Relaxed point defects in Ca2SbBiCs2 (Pmma)

Each is one defect in a periodic cell, named by the atoms that it adds and removes. Nearby atoms may have rearranged, and its site needn't be the most stable one. Unless it was free, the lattice is the bulk crystal's, which may come from another functional.

Cs in place of one Ca atom (Bi8Ca15Cs17Sb8, charge -1), relaxed in r2SCAN+rVV10:
48
Lattice="7.6982 -7.6972 -8.8109 7.6982 7.6972 -8.8109 7.6982 -7.6972 8.8109" pbc="T T T"
Cs 13.495 0.034 -14.361
Cs 13.527 -3.838 -12.026
Bi 9.817 -3.655 -10.698
Bi 17.331 -3.854 -10.507
Sb 13.501 0.026 -10.46
Bi 9.619 3.859 -10.51
Cs 7.7 -5.784 -8.804
Ca 11.529 -5.801 -8.807
Ca 15.399 -5.791 -8.81
Ca 19.268 -5.798 -8.815
Ca 7.697 -1.922 -8.808
Ca 11.579 -1.88 -8.835
Ca 15.396 -1.905 -8.81
Ca 7.703 1.913 -8.809
Ca 11.553 1.906 -8.812
Ca 7.704 5.826 -8.809
Sb 17.327 -7.695 -7.183
Sb 9.622 -0.005 -7.186
Bi 13.464 -3.855 -7.113
Sb 9.835 -7.898 -6.984
Cs 9.59 -3.89 -5.623
Cs 17.268 -3.835 -5.592
Cs 13.454 -0.022 -5.622
Cs 9.648 3.81 -5.598
Cs 13.513 -7.718 -5.533
Cs 5.762 0.05 -5.533
Cs 17.333 -7.651 -3.275
Cs 9.59 -0.026 -3.278
Cs 13.512 -11.587 -3.184
Cs 9.644 -7.72 -3.19
Cs 13.455 -3.887 -3.214
Cs 5.762 -3.835 -3.13
Sb 13.267 -0.202 -1.822
Bi 9.601 -3.879 -1.727
Sb 13.477 -7.698 -1.624
Sb 5.776 -0.001 -1.625
Ca 11.522 -9.576 0.024
Ca 7.702 -5.788 0
Ca 11.544 -5.79 0.003
Ca 3.885 -1.944 0.02
Ca 7.705 -1.916 0.001
Ca 11.514 -1.944 -0.019
Sb 9.597 -7.672 1.649
Bi 5.803 -3.878 1.724
Bi 13.481 -3.837 1.699
Bi 13.277 -11.348 1.893
Cs 9.641 -3.833 3.129
Cs 9.597 -7.667 5.555

Ca in place of one Sb atom (Bi8Ca17Cs16Sb7, charge +3), relaxed in r2SCAN+rVV10:
48
Lattice="7.6982 -7.6972 -8.8109 7.6982 7.6972 -8.8109 7.6982 -7.6972 8.8109" pbc="T T T"
Ca 15.859 -1.055 -15.524
Cs 12.7 0.42 -13.988
Cs 13.577 -3.727 -12.026
Bi 9.786 3.702 -10.699
Bi 9.649 -3.838 -10.554
Bi 17.349 -3.769 -10.458
Sb 13.596 0.001 -10.368
Ca 11.593 -5.728 -8.933
Ca 15.398 -5.759 -8.847
Ca 19.211 -5.726 -8.798
Ca 7.749 -1.892 -8.762
Ca 11.594 -1.898 -8.836
Ca 7.854 1.922 -8.767
Ca 11.64 1.852 -8.818
Ca 15.445 -1.893 -8.703
Sb 17.267 -7.647 -7.172
Bi 13.428 -3.899 -7.136
Sb 9.695 -0.03 -7.148
Cs 17.288 -3.789 -5.681
Cs 13.608 -7.737 -5.56
Cs 9.622 -3.673 -5.555
Cs 13.531 -0.02 -5.578
Cs 5.886 -0.019 -5.516
Cs 9.918 3.31 -5.39
Cs 13.238 -4.166 -3.386
Cs 13.453 -11.395 -3.215
Cs 17.103 -7.763 -3.188
Cs 5.96 -3.839 -3.171
Cs 9.631 -0.066 -3.176
Cs 9.739 -7.621 -2.911
Sb 13.403 0.116 -1.741
Bi 9.736 -3.806 -1.593
Sb 5.739 -0.006 -1.627
Sb 13.525 -7.623 -1.515
Ca 15.2 -2.176 -0.993
Ca 15.311 -13.383 -0.231
Ca 3.871 -2.013 -0.153
Ca 7.71 -1.887 0.013
Ca 11.621 -9.58 0.086
Ca 7.758 -5.734 0.081
Ca 11.68 -5.677 0.14
Ca 11.583 -1.771 0.057
Sb 9.726 -7.622 1.634
Bi 13.566 -11.614 1.738
Bi 5.738 -3.786 1.712
Bi 13.846 -3.481 1.671
Cs 9.613 -3.771 3.195
Cs 9.783 -7.58 5.4

Ca in place of one Sb atom (Bi8Ca17Cs16Sb7, charge -1, atomic moments summing to 0.5 μB), loosely relaxed in r2SCAN+rVV10:
48
Lattice="7.6982 -7.6972 -8.8109 7.6982 7.6972 -8.8109 7.6982 -7.6972 8.8109" pbc="T T T"
Cs 13.175 0.003 -14.268
Cs 13.527 -3.794 -12.051
Bi 9.627 -3.785 -10.673
Bi 9.627 3.789 -10.675
Bi 17.325 -3.844 -10.473
Sb 13.48 0.002 -10.388
Ca 11.536 -5.793 -8.928
Ca 15.375 -5.81 -8.851
Ca 19.276 -5.809 -8.849
Ca 11.532 -1.922 -8.842
Ca 15.373 -1.932 -8.751
Ca 11.531 1.929 -8.842
Sb 17.325 -7.695 -7.22
Sb 9.627 0.004 -7.199
Bi 13.447 -3.877 -7.121
Ca 9.636 -7.694 -6.586
Cs 17.326 -3.856 -5.692
Cs 5.81 0.004 -5.624
Cs 13.445 0.004 -5.62
Cs 13.78 -7.694 -5.454
Cs 9.626 -3.607 -5.542
Cs 9.625 3.612 -5.542
Cs 17.326 -7.696 -3.257
Cs 13.425 -11.491 -3.237
Cs 5.829 -3.9 -3.24
Cs 13.425 -3.903 -3.239
Cs 9.627 0.003 -3.234
Cs 9.624 -7.694 -2.726
Sb 5.816 0.003 -1.786
Sb 13.44 0.002 -1.78
Bi 9.627 -3.848 -1.663
Sb 13.475 -7.694 -1.577
Ca 15.419 -13.489 -0.114
Ca 3.838 -1.901 -0.119
Ca 15.42 -1.901 -0.114
Ca 15.421 -9.62 -0.032
Ca 15.421 -5.768 -0.032
Ca 7.676 -1.882 -0.04
Ca 11.577 -1.883 -0.039
Ca 11.581 -9.629 0.059
Ca 7.673 -5.759 0.06
Ca 11.582 -5.759 0.058
Sb 9.628 -7.693 1.615
Bi 13.507 -11.574 1.691
Bi 5.748 -3.814 1.691
Bi 13.507 -3.814 1.691
Cs 9.627 -3.836 3.119
Cs 9.627 -7.697 5.456

Ca in place of one Sb atom (Bi8Ca17Cs16Sb7, charge -3), loosely relaxed in r2SCAN+rVV10:
48
Lattice="7.6982 -7.6972 -8.8109 7.6982 7.6972 -8.8109 7.6982 -7.6972 8.8109" pbc="T T T"
Cs 13.114 0 -14.234
Cs 13.541 -3.784 -12.055
Bi 9.623 3.783 -10.668
Bi 9.618 -3.795 -10.648
Bi 17.323 -3.859 -10.452
Sb 13.45 0.002 -10.363
Ca 7.758 -5.861 -8.868
Ca 11.462 -5.869 -8.849
Ca 15.366 -5.803 -8.849
Ca 19.268 -5.806 -8.842
Ca 7.716 -1.95 -8.827
Ca 11.525 -1.95 -8.837
Ca 15.382 -1.916 -8.77
Ca 11.523 1.948 -8.835
Ca 7.723 1.954 -8.83
Sb 17.311 -7.695 -7.22
Sb 9.622 -0.003 -7.222
Bi 13.476 -3.858 -7.144
Ca 9.597 -7.714 -6.455
Cs 17.318 -3.853 -5.707
Cs 5.829 0.005 -5.637
Cs 13.421 0.001 -5.65
Cs 9.629 -3.604 -5.525
Cs 9.619 3.56 -5.501
Cs 13.773 -7.674 -5.449
Cs 13.398 -11.475 -3.253
Cs 17.294 -7.704 -3.252
Cs 5.848 -3.914 -3.25
Cs 13.398 -3.908 -3.256
Cs 9.617 -0.016 -3.28
Cs 9.634 -7.689 -2.704
Sb 5.833 -0.005 -1.776
Sb 13.394 -0.001 -1.793
Sb 13.498 -7.693 -1.554
Bi 9.623 -3.835 -1.643
Ca 15.452 -1.857 -0.078
Ca 11.564 -9.612 0.044
Ca 7.684 -5.779 0.043
Ca 11.564 -5.777 0.045
Ca 3.771 -1.856 -0.045
Ca 7.669 -1.896 -0.024
Ca 11.57 -1.89 -0.027
Sb 9.624 -7.695 1.62
Bi 13.461 -11.557 1.676
Bi 5.781 -3.843 1.68
Bi 13.462 -3.838 1.679
Cs 9.621 -3.849 3.117
Cs 9.629 -7.705 5.476

Ca in place of one Sb atom (Bi8Ca17Cs16Sb7, charge +2, atomic moments summing to 0.2 μB), relaxed in r2SCAN+rVV10:
48
Lattice="7.6982 -7.6972 -8.8109 7.6982 7.6972 -8.8109 7.6982 -7.6972 8.8109" pbc="T T T"
Ca 16.031 -1.098 -15.369
Cs 12.747 0.465 -13.972
Cs 13.588 -3.694 -12.03
Bi 9.77 3.697 -10.729
Bi 9.626 -3.852 -10.558
Bi 17.33 -3.773 -10.436
Sb 13.564 -0.004 -10.332
Ca 11.55 -5.787 -8.957
Ca 15.385 -5.769 -8.842
Ca 19.219 -5.731 -8.818
Ca 7.732 -1.912 -8.786
Ca 11.569 -1.92 -8.832
Ca 7.843 1.948 -8.792
Ca 11.612 1.869 -8.828
Ca 15.419 -1.904 -8.693
Sb 17.279 -7.651 -7.176
Sb 9.67 -0.039 -7.168
Bi 13.396 -3.931 -7.135
Cs 17.29 -3.8 -5.704
Cs 9.602 -3.753 -5.556
Cs 5.897 0.002 -5.559
Cs 13.506 -0.028 -5.626
Cs 13.545 -7.734 -5.542
Cs 9.95 3.252 -5.338
Cs 13.296 -4.071 -3.345
Cs 13.471 -11.428 -3.205
Cs 17.113 -7.764 -3.209
Cs 5.943 -3.814 -3.178
Cs 9.607 -0.093 -3.178
Cs 9.749 -7.595 -2.825
Sb 13.358 0.118 -1.809
Sb 5.766 -0.011 -1.662
Bi 9.725 -3.797 -1.584
Sb 13.527 -7.617 -1.528
Ca 15.316 -2.025 -0.915
Ca 15.351 -13.502 -0.183
Ca 3.81 -1.961 -0.167
Ca 7.703 -1.882 0.02
Ca 11.608 -1.771 0.046
Ca 11.617 -9.578 0.071
Ca 7.737 -5.729 0.079
Ca 11.684 -5.666 0.133
Sb 9.714 -7.62 1.616
Bi 13.553 -11.604 1.706
Bi 5.716 -3.768 1.696
Bi 13.853 -3.483 1.657
Cs 9.639 -3.757 3.175
Cs 9.794 -7.569 5.379

Ca in place of one Sb atom (Bi8Ca17Cs16Sb7, charge +4, atomic moments summing to 0.2 μB), loosely relaxed in r2SCAN+rVV10:
48
Lattice="7.6982 -7.6972 -8.8109 7.6982 7.6972 -8.8109 7.6982 -7.6972 8.8109" pbc="T T T"
Cs 11.916 1.595 -13.108
Cs 13.637 -3.609 -12.09
Bi 17.378 -3.808 -10.554
Bi 9.839 3.71 -10.64
Bi 9.749 -3.897 -10.504
Sb 13.581 -0.06 -10.337
Ca 7.849 -5.778 -8.976
Ca 11.823 -5.714 -9.016
Ca 19.294 -5.739 -9.045
Ca 15.596 -5.805 -8.775
Ca 11.635 -1.919 -8.75
Ca 7.826 1.839 -8.824
Ca 7.768 -2.001 -8.662
Ca 15.487 -1.939 -8.745
Ca 11.673 1.834 -8.731
Sb 17.708 -7.779 -7.204
Bi 13.557 -3.949 -7.085
Sb 9.676 -0.037 -7.129
Ca 20.936 -8.001 -6.986
Cs 17.239 -3.63 -5.683
Cs 9.83 -3.771 -5.615
Cs 5.836 0.198 -5.552
Cs 9.733 3.698 -5.591
Cs 13.602 -7.723 -5.535
Cs 13.574 -0.023 -5.481
Cs 13.57 -4.087 -3.259
Cs 6.318 -3.37 -3.307
Cs 9.664 0.032 -3.295
Cs 13.556 -11.498 -3.229
Cs 16.922 -8.17 -3.204
Cs 9.51 -7.75 -3.233
Bi 9.67 -4.003 -1.777
Sb 5.986 -0.008 -1.6
Sb 13.55 -7.79 -1.528
Sb 13.641 -0.056 -1.543
Ca 11.562 -2.075 -0.375
Ca 15.585 -2.1 -0.347
Ca 4.117 -2.06 -0.221
Ca 11.633 -5.84 -0.013
Ca 11.623 -9.669 0.057
Ca 7.763 -5.815 0.061
Ca 7.892 -1.951 0.081
Sb 9.744 -7.704 1.647
Bi 13.629 -3.634 1.597
Bi 13.599 -11.893 1.732
Bi 5.86 -3.796 1.746
Cs 9.836 -3.905 3.189
Cs 9.8 -7.683 5.445

Ca in place of one Sb atom (Bi8Ca17Cs16Sb7, charge -2, atomic moments summing to 0.7 μB), loosely relaxed in r2SCAN+rVV10:
48
Lattice="7.6982 -7.6972 -8.8109 7.6982 7.6972 -8.8109 7.6982 -7.6972 8.8109" pbc="T T T"
Cs 13.187 0.005 -14.279
Cs 13.531 -3.789 -12.047
Bi 9.628 -3.775 -10.676
Bi 9.628 3.779 -10.681
Bi 17.325 -3.852 -10.443
Sb 13.465 0.003 -10.384
Ca 11.493 -5.853 -8.935
Ca 15.356 -5.812 -8.84
Ca 19.292 -5.811 -8.841
Ca 7.724 -1.94 -8.842
Ca 11.532 -1.939 -8.843
Ca 15.374 -1.922 -8.755
Ca 7.727 1.945 -8.842
Ca 11.53 1.944 -8.843
Sb 17.327 -7.692 -7.218
Sb 9.628 0.001 -7.22
Bi 13.448 -3.874 -7.131
Ca 9.644 -7.713 -6.602
Cs 17.324 -3.851 -5.703
Cs 5.823 0.004 -5.638
Cs 13.432 0.003 -5.637
Cs 13.758 -7.695 -5.463
Cs 9.63 -3.565 -5.526
Cs 9.627 3.575 -5.523
Cs 17.326 -7.696 -3.265
Cs 13.418 -11.483 -3.238
Cs 5.832 -3.9 -3.236
Cs 13.421 -3.904 -3.239
Cs 9.627 0.001 -3.237
Cs 9.624 -7.691 -2.617
Sb 5.848 0.001 -1.812
Sb 13.407 0.002 -1.807
Sb 13.49 -7.693 -1.568
Bi 9.627 -3.838 -1.634
Ca 15.465 -13.55 -0.123
Ca 3.792 -1.842 -0.127
Ca 15.466 -1.843 -0.127
Ca 7.66 -1.878 -0.027
Ca 11.593 -1.878 -0.029
Ca 11.58 -9.619 0.057
Ca 7.675 -5.769 0.055
Ca 11.579 -5.768 0.055
Sb 9.628 -7.693 1.616
Bi 13.505 -11.573 1.679
Bi 5.749 -3.817 1.678
Bi 13.505 -3.815 1.677
Cs 9.626 -3.842 3.111
Cs 9.627 -7.697 5.469

Ca in place of one Bi atom (Bi7Ca17Cs16Sb8, charge +1), relaxed in r2SCAN+rVV10:
48
Lattice="7.6982 -7.6972 -8.8109 7.6982 7.6972 -8.8109 7.6982 -7.6972 8.8109" pbc="T T T"
Cs 13.572 0.103 -14.325
Cs 13.507 -3.848 -11.981
Bi 9.623 -3.848 -10.5
Bi 17.321 -3.847 -10.52
Bi 9.621 3.848 -10.519
Sb 13.594 0.106 -10.428
Ca 11.595 -5.829 -8.91
Ca 11.598 -1.865 -8.912
Ca 15.42 -5.794 -8.8
Ca 19.22 -5.796 -8.798
Ca 15.421 -1.903 -8.798
Ca 11.563 1.923 -8.818
Sb 9.623 -7.687 -7.278
Sb 9.625 -0.009 -7.281
Bi 13.465 -3.848 -7.175
Sb 17.319 -7.638 -7.057
Cs 9.624 -3.847 -6.217
Cs 9.624 3.853 -5.678
Cs 17.316 -3.851 -5.624
Cs 13.376 -7.596 -5.516
Cs 5.877 -0.104 -5.511
Cs 13.372 -0.104 -5.512
Cs 9.625 -8.017 -3.396
Cs 9.624 0.331 -3.402
Cs 13.74 -3.852 -3.28
Cs 5.489 -3.848 -3.288
Cs 13.435 -11.547 -3.172
Cs 17.322 -7.68 -3.221
Ca 9.614 -3.842 -2.365
Sb 13.352 -7.592 -1.614
Sb 5.889 -0.102 -1.615
Sb 13.354 -0.103 -1.615
Ca 15.348 -13.528 -0.1
Ca 15.347 -9.563 -0.1
Ca 11.524 -9.601 0.014
Ca 15.383 -5.775 -0.005
Ca 3.862 -1.922 -0.007
Ca 15.383 -1.922 -0.006
Ca 7.7 -5.794 0.299
Ca 11.546 -5.792 0.3
Ca 7.696 -1.906 0.288
Ca 11.549 -1.909 0.292
Bi 13.479 -11.548 1.634
Sb 9.623 -7.765 1.76
Bi 5.703 -3.847 1.81
Bi 13.545 -3.848 1.813
Cs 9.622 -3.845 3.321
Cs 9.622 -7.714 5.595

Ca in place of one Bi atom (Bi7Ca17Cs16Sb8, charge +3), relaxed in r2SCAN+rVV10:
48
Lattice="7.6982 -7.6972 -8.8109 7.6982 7.6972 -8.8109 7.6982 -7.6972 8.8109" pbc="T T T"
Cs 13.575 0.098 -14.345
Cs 13.541 -3.895 -12.068
Bi 17.391 -3.892 -10.571
Bi 9.714 -3.766 -10.53
Bi 9.575 3.903 -10.544
Sb 13.834 0.338 -10.391
Ca 11.604 -5.741 -8.878
Ca 15.56 -1.912 -8.88
Ca 11.674 -1.79 -8.937
Ca 11.567 2.037 -8.896
Ca 15.434 -5.758 -8.845
Ca 19.285 -5.78 -8.799
Ca 7.702 5.826 -8.799
Sb 9.721 0.051 -7.28
Sb 17.341 -7.697 -7.18
Sb 9.641 -7.619 -7.241
Bi 13.527 -3.751 -7.2
Cs 9.7 -3.797 -5.856
Cs 17.238 -3.875 -5.673
Cs 9.609 3.768 -5.708
Cs 13.479 -7.546 -5.58
Cs 5.912 0.017 -5.589
Cs 13.08 -0.327 -5.31
Cs 9.955 -8.208 -3.513
Cs 5.192 -3.449 -3.481
Cs 17.264 -7.643 -3.302
Cs 9.535 0.135 -3.277
Cs 13.546 -11.571 -3.205
Cs 13.587 -3.909 -3.206
Ca 8.22 -5.061 -1.891
Sb 13.456 -7.649 -1.675
Sb 5.836 -0.012 -1.668
Sb 13.433 -0.037 -1.607
Ca 15.433 -13.462 -0.1
Ca 15.453 -9.556 -0.067
Ca 11.654 -9.669 -0.033
Ca 15.413 -5.772 -0.04
Ca 3.806 -1.82 -0.037
Ca 11.608 -5.891 0.125
Ca 11.589 -1.858 0.08
Ca 7.619 -1.792 0.158
Ca 7.375 -6.193 1.11
Bi 13.574 -11.545 1.648
Sb 9.799 -7.822 1.747
Bi 13.448 -3.849 1.671
Bi 5.721 -3.719 1.744
Cs 9.746 -3.721 3.294
Cs 9.584 -7.628 5.58

Ca in place of one Bi atom (Bi7Ca17Cs16Sb8, charge -1, atomic moments summing to 0.5 μB), relaxed in r2SCAN+rVV10:
48
Lattice="7.6982 -7.6972 -8.8109 7.6982 7.6972 -8.8109 7.6982 -7.6972 8.8109" pbc="T T T"
Cs 13.502 0.038 -14.343
Cs 13.492 -3.85 -11.943
Bi 9.623 -3.848 -10.511
Bi 17.32 -3.849 -10.478
Bi 9.623 3.848 -10.493
Sb 13.49 0.02 -10.447
Ca 11.576 -5.816 -8.873
Ca 11.575 -1.881 -8.872
Ca 15.418 -5.824 -8.785
Ca 19.224 -5.823 -8.784
Ca 15.418 -1.872 -8.785
Ca 11.571 1.923 -8.791
Sb 9.622 -7.691 -7.237
Bi 13.476 -3.849 -7.158
Sb 9.622 -0.006 -7.236
Sb 17.321 -7.662 -7.038
Cs 9.622 -3.849 -6.107
Cs 17.321 -3.846 -5.618
Cs 9.622 3.851 -5.629
Cs 13.442 -7.66 -5.531
Cs 5.803 -0.036 -5.534
Cs 13.441 -0.036 -5.533
Cs 9.622 -7.959 -3.351
Cs 9.623 0.262 -3.354
Cs 5.533 -3.851 -3.277
Cs 13.711 -3.85 -3.277
Cs 17.321 -7.688 -3.198
Cs 13.451 -11.547 -3.131
Ca 9.619 -3.843 -2.189
Sb 13.453 -7.678 -1.637
Sb 5.793 -0.02 -1.637
Sb 13.452 -0.02 -1.636
Ca 15.368 -13.512 -0.063
Ca 15.368 -9.579 -0.062
Ca 11.525 -9.57 0.026
Ca 15.371 -5.774 0.019
Ca 3.874 -1.923 0.019
Ca 15.371 -1.923 0.019
Ca 7.715 -5.78 0.066
Ca 11.529 -5.78 0.065
Ca 7.714 -1.916 0.068
Ca 11.53 -1.915 0.068
Bi 13.467 -11.545 1.654
Sb 9.623 -7.73 1.77
Bi 5.735 -3.849 1.833
Bi 13.509 -3.848 1.831
Cs 9.623 -3.846 3.273
Cs 9.623 -7.706 5.61

Ca in place of one Bi atom (Bi7Ca17Cs16Sb8, charge -3), loosely relaxed in r2SCAN+rVV10:
48
Lattice="7.6982 -7.6972 -8.8109 7.6982 7.6972 -8.8109 7.6982 -7.6972 8.8109" pbc="T T T"
Cs 13.54 0.058 -14.319
Cs 13.509 -3.855 -11.924
Bi 9.62 -3.851 -10.505
Bi 17.316 -3.86 -10.466
Bi 9.609 3.843 -10.469
Sb 13.442 -0.006 -10.42
Ca 11.555 -5.801 -8.846
Ca 15.411 -5.849 -8.798
Ca 19.216 -5.848 -8.787
Ca 11.556 -1.902 -8.845
Ca 15.417 -1.856 -8.798
Ca 11.57 1.915 -8.784
Sb 9.618 -7.711 -7.252
Bi 13.498 -3.851 -7.183
Sb 9.616 0.007 -7.244
Sb 17.309 -7.656 -7.043
Cs 9.624 -3.843 -6.106
Cs 17.3 -3.852 -5.619
Cs 9.61 3.814 -5.585
Cs 13.4 -7.636 -5.502
Cs 5.834 -0.065 -5.5
Cs 13.401 -0.063 -5.497
Cs 9.623 -7.989 -3.396
Cs 9.62 0.228 -3.366
Cs 5.453 -3.868 -3.313
Cs 13.735 -3.843 -3.292
Cs 17.317 -7.7 -3.183
Cs 13.425 -11.557 -3.103
Ca 9.599 -3.879 -2.387
Sb 13.49 -7.709 -1.609
Sb 5.742 -0.005 -1.611
Sb 13.485 -0.006 -1.6
Ca 15.379 -13.498 -0.034
Ca 11.518 -9.56 0.021
Ca 15.379 -9.603 -0.034
Ca 15.356 -5.785 0.025
Ca 7.758 -5.742 0.041
Ca 11.455 -5.742 0.016
Ca 7.76 -1.981 0.019
Ca 11.452 -1.988 0.007
Ca 3.868 -1.925 0.027
Ca 15.357 -1.925 0.035
Bi 13.44 -11.55 1.629
Sb 9.616 -7.759 1.786
Bi 13.51 -3.854 1.834
Bi 5.705 -3.85 1.848
Cs 9.617 -3.845 3.254
Cs 9.615 -7.704 5.645

Ca in place of one Bi atom (Bi7Ca17Cs16Sb8, charge +2, atomic moments summing to 0.2 μB), relaxed in r2SCAN+rVV10:
48
Lattice="7.6982 -7.6972 -8.8109 7.6982 7.6972 -8.8109 7.6982 -7.6972 8.8109" pbc="T T T"
Cs 13.626 0.125 -14.343
Cs 13.559 -3.85 -12.01
Bi 17.367 -3.899 -10.526
Bi 9.702 -3.769 -10.498
Bi 9.565 3.892 -10.525
Sb 13.802 0.336 -10.376
Ca 11.607 -5.758 -8.879
Ca 11.666 -1.786 -8.912
Ca 15.423 -5.79 -8.832
Ca 19.261 -5.8 -8.779
Ca 15.538 -1.871 -8.847
Ca 11.583 2.043 -8.847
Sb 9.621 -7.624 -7.282
Sb 9.701 0.055 -7.269
Sb 17.308 -7.715 -7.16
Bi 13.525 -3.765 -7.197
Cs 9.729 -3.76 -5.959
Cs 17.203 -3.887 -5.659
Cs 9.557 3.714 -5.684
Cs 13.553 -7.556 -5.581
Cs 5.888 0.055 -5.585
Cs 13.248 -0.183 -5.405
Cs 10.136 -8.359 -3.626
Cs 5.143 -3.373 -3.523
Cs 17.33 -7.615 -3.256
Cs 9.575 0.066 -3.276
Cs 13.499 -3.89 -3.212
Cs 13.519 -11.583 -3.129
Ca 8.299 -5.176 -2.279
Sb 13.423 -7.631 -1.634
Sb 13.389 -0.07 -1.611
Sb 5.846 -0.047 -1.634
Ca 15.405 -13.475 -0.113
Ca 15.431 -9.546 -0.062
Ca 11.612 -9.643 0.013
Ca 15.389 -5.769 -0.03
Ca 15.376 -1.887 0.014
Ca 3.816 -1.846 0.004
Ca 11.493 -5.828 0.116
Ca 7.661 -1.958 0.127
Ca 11.549 -1.901 0.136
Ca 7.59 -5.896 0.907
Bi 13.554 -11.549 1.624
Bi 13.45 -3.86 1.712
Sb 9.754 -7.818 1.806
Bi 5.644 -3.714 1.876
Cs 9.751 -3.7 3.353
Cs 9.575 -7.644 5.622

Ca in place of one Bi atom (Bi7Ca17Cs16Sb8, charge +4, atomic moments summing to 0.2 μB), relaxed in r2SCAN+rVV10:
48
Lattice="7.6982 -7.6972 -8.8109 7.6982 7.6972 -8.8109 7.6982 -7.6972 8.8109" pbc="T T T"
Cs 13.604 0.134 -14.373
Cs 13.501 -3.781 -12.137
Bi 17.48 -3.783 -10.663
Bi 9.693 -3.783 -10.589
Bi 9.708 3.994 -10.626
Sb 13.654 0.181 -10.476
Ca 15.578 -1.874 -9.148
Ca 11.624 -1.822 -9.051
Ca 11.596 2.066 -9.082
Ca 7.775 -5.714 -8.897
Ca 19.339 -5.694 -8.89
Ca 11.64 -5.643 -8.86
Ca 7.829 -1.817 -8.873
Ca 7.807 5.88 -8.867
Ca 15.495 -5.603 -8.806
Ca 7.875 1.983 -8.826
Sb 9.747 -7.609 -7.259
Sb 9.924 0.113 -7.26
Sb 17.401 -7.595 -7.234
Bi 13.613 -3.485 -7.175
Ca 13.968 0.362 -7.066
Cs 9.489 -3.998 -5.795
Cs 9.859 3.933 -5.776
Cs 17.422 -3.616 -5.74
Cs 13.537 -7.66 -5.614
Cs 5.724 0.045 -5.588
Cs 11.864 -1.503 -4.509
Cs 9.852 -7.877 -3.449
Cs 17.387 -7.643 -3.384
Cs 5.609 -3.63 -3.357
Cs 9.174 0.619 -3.407
Cs 13.607 -11.612 -3.348
Cs 14.036 -4.16 -3.289
Sb 13.6 -7.606 -1.684
Sb 13.551 0.059 -1.675
Sb 5.864 0.141 -1.642
Ca 7.99 -5.506 -0.507
Ca 11.66 -9.534 -0.129
Ca 3.929 -1.798 -0.103
Ca 11.785 -5.78 0.02
Ca 7.724 -1.665 0.041
Ca 11.729 -1.726 0.087
Sb 9.536 -7.482 1.377
Bi 6.025 -3.947 1.464
Bi 13.547 -11.428 1.618
Bi 13.566 -3.786 1.634
Cs 9.693 -3.795 3.195
Cs 9.542 -7.573 5.431

Ca in place of one Bi atom (Bi7Ca17Cs16Sb8, charge -2, atomic moments summing to 0.7 μB), loosely relaxed in r2SCAN+rVV10:
48
Lattice="7.6982 -7.6972 -8.8109 7.6982 7.6972 -8.8109 7.6982 -7.6972 8.8109" pbc="T T T"
Cs 13.514 0.051 -14.339
Cs 13.502 -3.849 -11.935
Bi 9.622 -3.849 -10.505
Bi 17.321 -3.847 -10.476
Bi 9.621 3.847 -10.482
Sb 13.491 0.022 -10.43
Ca 11.575 -5.81 -8.867
Ca 11.575 -1.888 -8.867
Ca 15.42 -5.833 -8.791
Ca 19.221 -5.833 -8.79
Ca 15.418 -1.864 -8.79
Ca 11.59 1.929 -8.792
Sb 9.623 -7.704 -7.258
Sb 9.624 0.006 -7.259
Bi 13.489 -3.849 -7.171
Sb 17.32 -7.635 -7.021
Cs 9.625 -3.853 -6.21
Cs 17.32 -3.846 -5.616
Cs 9.623 3.851 -5.633
Cs 13.43 -7.649 -5.529
Cs 5.82 -0.051 -5.528
Cs 13.431 -0.05 -5.529
Cs 9.62 -7.959 -3.366
Cs 9.627 0.262 -3.369
Cs 13.73 -3.852 -3.282
Cs 5.519 -3.85 -3.285
Cs 17.32 -7.693 -3.184
Cs 13.44 -11.546 -3.124
Ca 9.61 -3.833 -2.229
Sb 13.451 -7.673 -1.62
Sb 5.794 -0.023 -1.619
Sb 13.451 -0.023 -1.619
Ca 15.369 -13.508 -0.056
Ca 15.368 -9.584 -0.058
Ca 11.525 -9.559 0.021
Ca 15.354 -5.771 0.02
Ca 3.891 -1.93 0.017
Ca 15.355 -1.928 0.018
Ca 7.77 -5.726 0.083
Ca 11.471 -5.727 0.083
Ca 7.771 -1.968 0.086
Ca 11.471 -1.966 0.085
Bi 13.455 -11.546 1.636
Sb 9.621 -7.758 1.786
Bi 13.527 -3.848 1.846
Bi 5.718 -3.848 1.851
Cs 9.622 -3.845 3.255
Cs 9.624 -7.701 5.623
